Relaxed surfaces of Ni13Si2Ir8B6 (Fm-3m)

Miller indices refer to the conventional cell with roughly a = 10.8 Å. A slab's termination, or an adsorbate's site, needn't be the most stable one. Unless it was free, the lattice is the bulk crystal's, which may come from another functional.

A (100) slab (24 B, 32 Ir, 52 Ni and 8 Si atoms, net moment 30.8 μB), relaxed in r2SCAN:
116
Lattice="7.6327 0 0 0 15.2655 0 0 0 25.1143" pbc="T T F"
Si 3.816 8.421 7.443
Si 0 11.439 7.491
B 0 7.461 7.703
B 0 0.196 7.822
Ni 2.534 10.208 8.144
Ni 5.098 10.208 8.144
Ni 2.607 2.631 8.235
Ni 5.026 2.631 8.235
Ni 2.606 5.028 8.243
Ni 5.027 5.028 8.243
Ni 2.575 12.679 8.179
Ni 5.058 12.679 8.179
Ir 1.98 0.087 8.454
Ir 5.653 0.087 8.454
Ir 0 2.142 8.454
Ir 0 5.544 8.486
Ir 1.929 7.559 8.46
Ir 5.703 7.559 8.46
Ir 0 9.437 8.505
Ir 0 13.46 8.464
B 1.711 1.74 9.802
B 5.922 1.74 9.802
B 1.723 9.348 9.836
B 5.91 9.348 9.836
Ni 1.262 11.451 9.836
Ni 3.816 11.472 9.846
Ni 6.371 11.451 9.836
B 1.74 13.577 9.786
B 5.893 13.577 9.786
Ni 3.816 14.001 9.81
Ni 3.816 1.319 9.888
Ni 1.31 3.822 9.928
Ni 3.816 3.834 9.93
Ni 6.322 3.822 9.928
B 1.724 5.881 9.854
B 5.909 5.881 9.854
Ni 3.816 6.338 9.922
Ni 3.816 8.899 9.875
Ir 1.937 0.008 11.175
Ir 5.696 0.008 11.175
Ir 0 1.927 11.191
Ir 0 5.71 11.233
Ir 1.907 7.637 11.224
Ir 5.726 7.637 11.224
Ir 0 9.569 11.244
Ir 0 13.364 11.181
Ni 2.554 10.195 11.61
Ni 5.078 10.195 11.61
Ni 2.555 12.715 11.601
Ni 5.078 12.715 11.601
Ni 2.551 2.553 11.671
Ni 5.081 2.553 11.671
Ni 2.544 5.089 11.693
Ni 5.089 5.089 11.693
B 0 0.007 12.295
B 0 7.631 12.346
Si 3.816 0.011 12.55
Si 0 3.805 12.565
Si 3.816 7.586 12.553
Si 0 11.496 12.562
B 3.816 3.81 12.819
B 3.816 11.451 12.768
Ni 1.265 1.264 13.443
Ni 6.368 1.264 13.443
Ni 1.272 13.993 13.421
Ni 6.36 13.993 13.421
Ni 1.262 6.367 13.513
Ni 6.371 6.367 13.513
Ni 1.262 8.887 13.505
Ni 6.371 8.887 13.505
Ir 3.816 1.89 13.923
Ir 1.879 3.809 13.94
Ir 5.753 3.809 13.94
Ir 3.816 5.718 13.933
Ir 3.816 9.513 13.87
Ir 1.91 11.445 13.891
Ir 5.723 11.445 13.891
Ir 3.816 13.372 13.882
Ni 0 2.498 15.226
Ni 0 10.183 15.24
Ni 0 12.744 15.192
Ni 0 15.248 15.185
Ni 2.506 15.259 15.186
Ni 5.127 15.259 15.186
B 2.106 2.076 15.313
B 5.527 2.076 15.313
Ni 0 5.081 15.304
B 2.077 5.505 15.328
B 5.556 5.505 15.328
Ni 0 7.61 15.268
Ni 2.554 7.631 15.278
Ni 5.078 7.631 15.278
B 2.094 9.734 15.279
B 5.539 9.734 15.279
B 2.093 13.201 15.261
B 5.54 13.201 15.261
Ir 3.816 9.645 16.609
Ir 3.816 13.538 16.628
Ir 3.816 1.674 16.66
Ir 1.836 3.729 16.66
Ir 5.796 3.729 16.66
Ir 3.816 5.621 16.65
Ir 1.887 11.523 16.655
Ir 5.746 11.523 16.655
Ni 1.209 1.185 16.88
Ni 6.423 1.185 16.88
Ni 1.242 6.403 16.935
Ni 6.391 6.403 16.935
Ni 1.211 14.053 16.872
Ni 6.422 14.053 16.872
Ni 1.282 8.873 16.97
Ni 6.351 8.873 16.97
B 3.816 3.62 17.292
B 3.816 11.621 17.411
Si 3.816 7.643 17.623
Si 0 10.661 17.672

A (100) slab with H2O added as an adsorbate (24 B, 2 H, 32 Ir, 52 Ni, 1 O and 8 Si atoms, net moment 30.1 μB), relaxed in r2SCAN with the first 60 atoms held:
119
Lattice="7.6327 0 0 0 15.2655 0 0 0 25.1143" pbc="T T F"
Si 3.816 8.421 6.193
Si 0 11.439 6.241
B 0 7.461 6.453
B 0 0.196 6.572
Ni 2.534 10.208 6.894
Ni 5.098 10.208 6.894
Ni 2.575 12.679 6.929
Ni 5.058 12.679 6.929
Ni 2.607 2.631 6.985
Ni 5.026 2.631 6.985
Ni 2.606 5.028 6.993
Ni 5.027 5.028 6.993
Ir 1.98 0.087 7.204
Ir 5.653 0.087 7.204
Ir 0 2.142 7.204
Ir 0 5.544 7.236
Ir 1.929 7.559 7.21
Ir 5.703 7.559 7.21
Ir 0 13.46 7.214
Ir 0 9.437 7.255
B 1.74 13.577 8.536
B 5.893 13.577 8.536
Ni 3.816 1.319 8.638
B 1.711 1.74 8.552
B 5.922 1.74 8.552
B 1.724 5.881 8.604
B 5.909 5.881 8.604
Ni 3.816 8.899 8.625
B 1.723 9.348 8.586
B 5.91 9.348 8.586
Ni 1.262 11.451 8.586
Ni 3.816 11.472 8.596
Ni 6.371 11.451 8.586
Ni 3.816 14.001 8.56
Ni 1.31 3.822 8.678
Ni 3.816 3.834 8.68
Ni 6.322 3.822 8.678
Ni 3.816 6.338 8.672
Ir 1.937 0.008 9.925
Ir 5.696 0.008 9.925
Ir 0 1.927 9.941
Ir 0 13.364 9.931
Ir 0 5.71 9.983
Ir 1.907 7.637 9.974
Ir 5.726 7.637 9.974
Ir 0 9.569 9.994
Ni 2.551 2.553 10.421
Ni 5.081 2.553 10.421
Ni 2.544 5.089 10.443
Ni 5.089 5.089 10.443
Ni 2.554 10.195 10.36
Ni 5.078 10.195 10.36
Ni 2.555 12.715 10.351
Ni 5.078 12.715 10.351
B 0 0.007 11.045
B 0 7.631 11.096
Si 3.816 0.011 11.3
Si 0 3.805 11.315
Si 3.816 7.586 11.303
Si 0 11.496 11.312
B 3.815 11.451 11.517
B 3.817 3.814 11.574
Ni 1.265 1.266 12.195
Ni 6.367 1.265 12.196
Ni 1.265 8.899 12.239
Ni 6.368 8.894 12.244
Ni 1.272 13.994 12.174
Ni 6.359 13.996 12.175
Ni 1.262 6.364 12.256
Ni 6.371 6.371 12.263
Ir 3.809 9.501 12.635
Ir 1.913 11.445 12.637
Ir 5.716 11.45 12.632
Ir 3.814 13.376 12.633
Ir 3.816 1.89 12.675
Ir 1.881 3.814 12.68
Ir 5.753 3.812 12.681
Ir 3.814 5.722 12.7
Ni 0.002 12.746 13.945
Ni 0 15.251 13.934
Ni 2.51 15.261 13.945
Ni 5.119 15.261 13.947
Ni 0.003 2.509 13.976
Ni 7.631 5.083 14.035
Ni 0.005 7.625 13.987
Ni 2.512 7.613 14.046
Ni 5.096 7.627 14.012
B 2.096 9.721 14.029
B 5.523 9.752 14.024
Ni 7.619 10.198 13.972
B 2.095 13.194 14.014
B 5.537 13.2 14.013
B 2.106 2.082 14.059
B 5.529 2.075 14.058
B 2.083 5.52 14.095
B 5.557 5.51 14.091
Ir 3.814 1.701 15.416
Ir 5.773 3.739 15.392
Ir 1.851 3.752 15.401
Ir 3.819 5.669 15.442
Ir 3.812 9.578 15.389
Ir 1.892 11.496 15.395
Ir 5.73 11.512 15.393
Ir 3.812 13.512 15.379
Ni 1.215 1.197 15.626
Ni 6.422 1.196 15.627
Ni 1.218 14.051 15.619
Ni 6.42 14.054 15.618
Ni 1.262 6.418 15.71
Ni 6.372 6.383 15.728
Ni 1.231 8.886 15.675
Ni 6.365 8.902 15.714
B 3.809 3.659 16.057
B 3.812 11.574 16.153
Si 4.503 7.639 16.414
Si 7.628 10.704 16.429
O 0.116 5.974 17.423
H 0.193 5.026 17.612
H 0.172 6.481 18.242

A (100) slab with H2O added as an adsorbate (24 B, 2 H, 32 Ir, 52 Ni, 1 O and 8 Si atoms, net moment 30.5 μB), relaxed in r2SCAN with the first 60 atoms held:
119
Lattice="7.6327 0 0 0 15.2655 0 0 0 25.1143" pbc="T T F"
Si 3.816 8.421 6.193
Si 0 11.439 6.241
B 0 7.461 6.453
B 0 0.196 6.572
Ni 2.534 10.208 6.894
Ni 5.098 10.208 6.894
Ni 2.575 12.679 6.929
Ni 5.058 12.679 6.929
Ni 2.607 2.631 6.985
Ni 5.026 2.631 6.985
Ni 2.606 5.028 6.993
Ni 5.027 5.028 6.993
Ir 1.98 0.087 7.204
Ir 5.653 0.087 7.204
Ir 0 2.142 7.204
Ir 0 5.544 7.236
Ir 1.929 7.559 7.21
Ir 5.703 7.559 7.21
Ir 0 13.46 7.214
Ir 0 9.437 7.255
B 1.74 13.577 8.536
B 5.893 13.577 8.536
Ni 3.816 1.319 8.638
B 1.711 1.74 8.552
B 5.922 1.74 8.552
B 1.724 5.881 8.604
B 5.909 5.881 8.604
Ni 3.816 8.899 8.625
B 1.723 9.348 8.586
B 5.91 9.348 8.586
Ni 1.262 11.451 8.586
Ni 3.816 11.472 8.596
Ni 6.371 11.451 8.586
Ni 3.816 14.001 8.56
Ni 1.31 3.822 8.678
Ni 3.816 3.834 8.68
Ni 6.322 3.822 8.678
Ni 3.816 6.338 8.672
Ir 1.937 0.008 9.925
Ir 5.696 0.008 9.925
Ir 0 1.927 9.941
Ir 0 13.364 9.931
Ir 0 5.71 9.983
Ir 1.907 7.637 9.974
Ir 5.726 7.637 9.974
Ir 0 9.569 9.994
Ni 2.551 2.553 10.421
Ni 5.081 2.553 10.421
Ni 2.544 5.089 10.443
Ni 5.089 5.089 10.443
Ni 2.554 10.195 10.36
Ni 5.078 10.195 10.36
Ni 2.555 12.715 10.351
Ni 5.078 12.715 10.351
B 0 0.007 11.045
B 0 7.631 11.096
Si 3.816 0.011 11.3
Si 0 3.805 11.315
Si 3.816 7.586 11.303
Si 0 11.496 11.312
B 3.816 11.447 11.517
B 3.816 3.8 11.568
Ni 1.265 1.262 12.192
Ni 6.367 1.262 12.192
Ni 1.274 13.986 12.166
Ni 6.359 13.986 12.166
Ni 1.261 6.367 12.259
Ni 6.372 6.367 12.259
Ni 1.262 8.885 12.253
Ni 6.371 8.885 12.253
Ir 3.816 9.511 12.621
Ir 1.911 11.439 12.64
Ir 5.721 11.439 12.64
Ir 3.816 13.369 12.623
Ir 3.816 1.894 12.719
Ir 1.882 3.811 12.684
Ir 5.751 3.811 12.684
Ir 3.816 5.717 12.678
Ni 0 12.734 13.937
Ni 0 15.225 13.916
Ni 2.504 15.239 13.937
Ni 5.129 15.239 13.937
Ni 0 2.503 13.956
Ni 0 5.088 14.043
Ni 0 7.609 14.018
Ni 2.554 7.628 14.025
Ni 5.079 7.628 14.025
B 2.092 9.728 14.029
B 5.54 9.728 14.029
Ni 0 10.177 13.99
B 2.088 13.189 14.008
B 5.545 13.189 14.008
B 2.107 2.075 14.054
B 5.526 2.075 14.054
B 2.076 5.511 14.069
B 5.557 5.511 14.069
Ir 3.816 1.622 15.44
Ir 1.829 3.731 15.397
Ir 5.804 3.731 15.397
Ir 3.816 5.628 15.391
Ir 3.816 9.634 15.359
Ir 1.883 11.51 15.404
Ir 5.749 11.51 15.404
Ir 3.816 13.501 15.369
Ni 1.191 1.181 15.599
Ni 6.441 1.181 15.599
Ni 1.208 14.046 15.624
Ni 6.425 14.046 15.624
Ni 1.24 6.4 15.684
Ni 6.393 6.4 15.684
Ni 1.283 8.863 15.723
Ni 6.35 8.863 15.723
B 3.816 3.617 15.953
B 3.816 11.599 16.166
Si 3.816 7.641 16.385
Si 0 10.647 16.425
H 3.053 0.306 17.596
H 4.58 0.306 17.596
O 3.816 0.907 17.624

A (100) slab with NH3 added as an adsorbate (24 B, 3 H, 32 Ir, 1 N, 52 Ni and 8 Si atoms, net moment 30 μB), relaxed in r2SCAN with the first 60 atoms held:
120
Lattice="7.6327 0 0 0 15.2655 0 0 0 25.1143" pbc="T T F"
Si 3.816 8.421 6.193
Si 0 11.439 6.241
B 0 7.461 6.453
B 0 0.196 6.572
Ni 2.534 10.208 6.894
Ni 5.098 10.208 6.894
Ni 2.575 12.679 6.929
Ni 5.058 12.679 6.929
Ni 2.607 2.631 6.985
Ni 5.026 2.631 6.985
Ni 2.606 5.028 6.993
Ni 5.027 5.028 6.993
Ir 1.98 0.087 7.204
Ir 5.653 0.087 7.204
Ir 0 2.142 7.204
Ir 0 5.544 7.236
Ir 1.929 7.559 7.21
Ir 5.703 7.559 7.21
Ir 0 13.46 7.214
Ir 0 9.437 7.255
B 1.74 13.577 8.536
B 5.893 13.577 8.536
Ni 3.816 1.319 8.638
B 1.711 1.74 8.552
B 5.922 1.74 8.552
B 1.724 5.881 8.604
B 5.909 5.881 8.604
Ni 3.816 8.899 8.625
B 1.723 9.348 8.586
B 5.91 9.348 8.586
Ni 1.262 11.451 8.586
Ni 3.816 11.472 8.596
Ni 6.371 11.451 8.586
Ni 3.816 14.001 8.56
Ni 1.31 3.822 8.678
Ni 3.816 3.834 8.68
Ni 6.322 3.822 8.678
Ni 3.816 6.338 8.672
Ir 1.937 0.008 9.925
Ir 5.696 0.008 9.925
Ir 0 1.927 9.941
Ir 0 13.364 9.931
Ir 0 5.71 9.983
Ir 1.907 7.637 9.974
Ir 5.726 7.637 9.974
Ir 0 9.569 9.994
Ni 2.551 2.553 10.421
Ni 5.081 2.553 10.421
Ni 2.544 5.089 10.443
Ni 5.089 5.089 10.443
Ni 2.554 10.195 10.36
Ni 5.078 10.195 10.36
Ni 2.555 12.715 10.351
Ni 5.078 12.715 10.351
B 0 0.007 11.045
B 0 7.631 11.096
Si 3.816 0.011 11.3
Si 0 3.805 11.315
Si 3.816 7.586 11.303
Si 0 11.496 11.312
B 3.817 11.45 11.515
B 3.83 3.81 11.569
Ni 1.267 1.263 12.194
Ni 6.371 1.263 12.2
Ni 1.271 6.363 12.244
Ni 1.268 8.9 12.237
Ni 6.37 8.892 12.246
Ni 1.277 13.993 12.172
Ni 6.363 13.995 12.174
Ni 6.375 6.365 12.259
Ir 3.814 9.514 12.628
Ir 1.914 11.446 12.635
Ir 5.721 11.45 12.634
Ir 3.817 13.373 12.63
Ir 3.816 1.885 12.674
Ir 1.886 3.81 12.672
Ir 5.74 3.803 12.733
Ir 3.817 5.72 12.69
Ni 0.01 12.737 13.943
Ni 0.017 15.242 13.93
Ni 2.52 15.256 13.947
Ni 5.122 15.259 13.94
Ni 0.026 2.505 13.988
Ni 0.018 5.083 14.023
Ni 0.031 7.625 13.974
Ni 2.541 7.636 14.013
Ni 5.087 7.635 13.983
B 2.103 9.715 14.036
B 5.534 9.746 14.025
Ni 7.631 10.192 13.967
B 2.102 13.187 14.014
B 5.54 13.196 14.01
B 2.108 2.079 14.055
B 5.529 2.101 14.067
B 2.085 5.528 14.072
B 5.555 5.485 14.08
Ir 3.83 1.714 15.405
Ir 1.871 3.769 15.397
Ir 3.823 5.712 15.416
Ir 3.832 9.567 15.389
Ir 1.907 11.482 15.392
Ir 5.749 11.502 15.395
Ir 3.822 13.496 15.375
Ir 5.88 3.766 15.471
Ni 1.23 1.189 15.626
Ni 6.433 1.171 15.601
Ni 1.224 14.041 15.62
Ni 6.426 14.044 15.608
Ni 1.22 6.412 15.659
Ni 6.426 6.413 15.662
Ni 1.245 8.862 15.684
Ni 6.391 8.893 15.713
B 3.838 3.685 15.952
B 3.829 11.559 16.153
Si 4.584 7.637 16.424
Si 0.013 10.69 16.43
N 6.4 3.821 17.569
H 7.413 3.812 17.642
H 6.048 4.673 17.998
H 6.026 3.024 18.074

A (100) slab (24 B, 32 Ir, 52 Ni and 8 Si atoms, net moment 30.5 μB), relaxed in r2SCAN with the first 60 atoms held:
116
Lattice="7.6327 0 0 0 15.2655 0 0 0 25.1143" pbc="T T F"
Si 3.816 8.421 6.193
Si 0 11.439 6.241
B 0 7.461 6.453
B 0 0.196 6.572
Ni 2.534 10.208 6.894
Ni 5.098 10.208 6.894
Ni 2.575 12.679 6.929
Ni 5.058 12.679 6.929
Ni 2.607 2.631 6.985
Ni 5.026 2.631 6.985
Ni 2.606 5.028 6.993
Ni 5.027 5.028 6.993
Ir 1.98 0.087 7.204
Ir 5.653 0.087 7.204
Ir 0 2.142 7.204
Ir 0 5.544 7.236
Ir 1.929 7.559 7.21
Ir 5.703 7.559 7.21
Ir 0 13.46 7.214
Ir 0 9.437 7.255
B 1.74 13.577 8.536
B 5.893 13.577 8.536
Ni 3.816 1.319 8.638
B 1.711 1.74 8.552
B 5.922 1.74 8.552
B 1.724 5.881 8.604
B 5.909 5.881 8.604
Ni 3.816 8.899 8.625
B 1.723 9.348 8.586
B 5.91 9.348 8.586
Ni 1.262 11.451 8.586
Ni 3.816 11.472 8.596
Ni 6.371 11.451 8.586
Ni 3.816 14.001 8.56
Ni 1.31 3.822 8.678
Ni 3.816 3.834 8.68
Ni 6.322 3.822 8.678
Ni 3.816 6.338 8.672
Ir 1.937 0.008 9.925
Ir 5.696 0.008 9.925
Ir 0 1.927 9.941
Ir 0 13.364 9.931
Ir 0 5.71 9.983
Ir 1.907 7.637 9.974
Ir 5.726 7.637 9.974
Ir 0 9.569 9.994
Ni 2.551 2.553 10.421
Ni 5.081 2.553 10.421
Ni 2.544 5.089 10.443
Ni 5.089 5.089 10.443
Ni 2.554 10.195 10.36
Ni 5.078 10.195 10.36
Ni 2.555 12.715 10.351
Ni 5.078 12.715 10.351
B 0 0.007 11.045
B 0 7.631 11.096
Si 3.816 0.011 11.3
Si 0 3.805 11.315
Si 3.816 7.586 11.303
Si 0 11.496 11.312
B 3.817 11.45 11.518
B 3.817 3.81 11.572
Ni 1.267 1.262 12.199
Ni 6.369 1.263 12.199
Ni 1.264 8.891 12.247
Ni 6.368 8.894 12.244
Ni 1.272 13.996 12.177
Ni 6.36 13.995 12.176
Ni 1.263 6.366 12.256
Ni 6.367 6.36 12.252
Ir 3.82 9.512 12.629
Ir 1.913 11.449 12.634
Ir 5.721 11.445 12.637
Ir 3.817 13.375 12.632
Ir 3.819 1.887 12.674
Ir 1.884 3.806 12.686
Ir 5.752 3.809 12.687
Ir 3.82 5.721 12.69
Ni 7.628 12.739 13.946
Ni 7.632 15.249 13.941
Ni 5.118 15.26 13.95
Ni 0 2.507 13.981
Ni 0.011 5.08 14.025
Ni 2.548 7.631 13.988
Ni 5.095 7.63 14.023
Ni 7.616 7.612 13.987
B 2.102 9.744 14.027
B 5.531 9.714 14.036
Ni 0.006 10.189 13.97
B 2.093 13.196 14.014
B 5.534 13.189 14.015
Ni 2.518 15.261 13.951
B 2.105 2.079 14.064
B 5.529 2.09 14.067
B 2.089 5.497 14.083
B 5.554 5.52 14.081
Ir 3.825 1.726 15.408
Ir 1.851 3.75 15.402
Ir 5.809 3.772 15.412
Ir 3.823 5.692 15.425
Ir 3.807 9.568 15.389
Ir 1.889 11.501 15.394
Ir 5.732 11.483 15.393
Ir 3.815 13.495 15.377
Ni 1.213 1.192 15.628
Ni 6.419 1.192 15.627
Ni 1.21 14.05 15.619
Ni 6.413 14.044 15.62
Ni 1.225 6.38 15.692
Ni 6.429 6.41 15.666
Ni 1.249 8.887 15.718
Ni 6.392 8.863 15.686
B 3.835 3.684 16.028
B 3.81 11.559 16.154
Si 3.072 7.631 16.412
Si 7.625 10.69 16.428
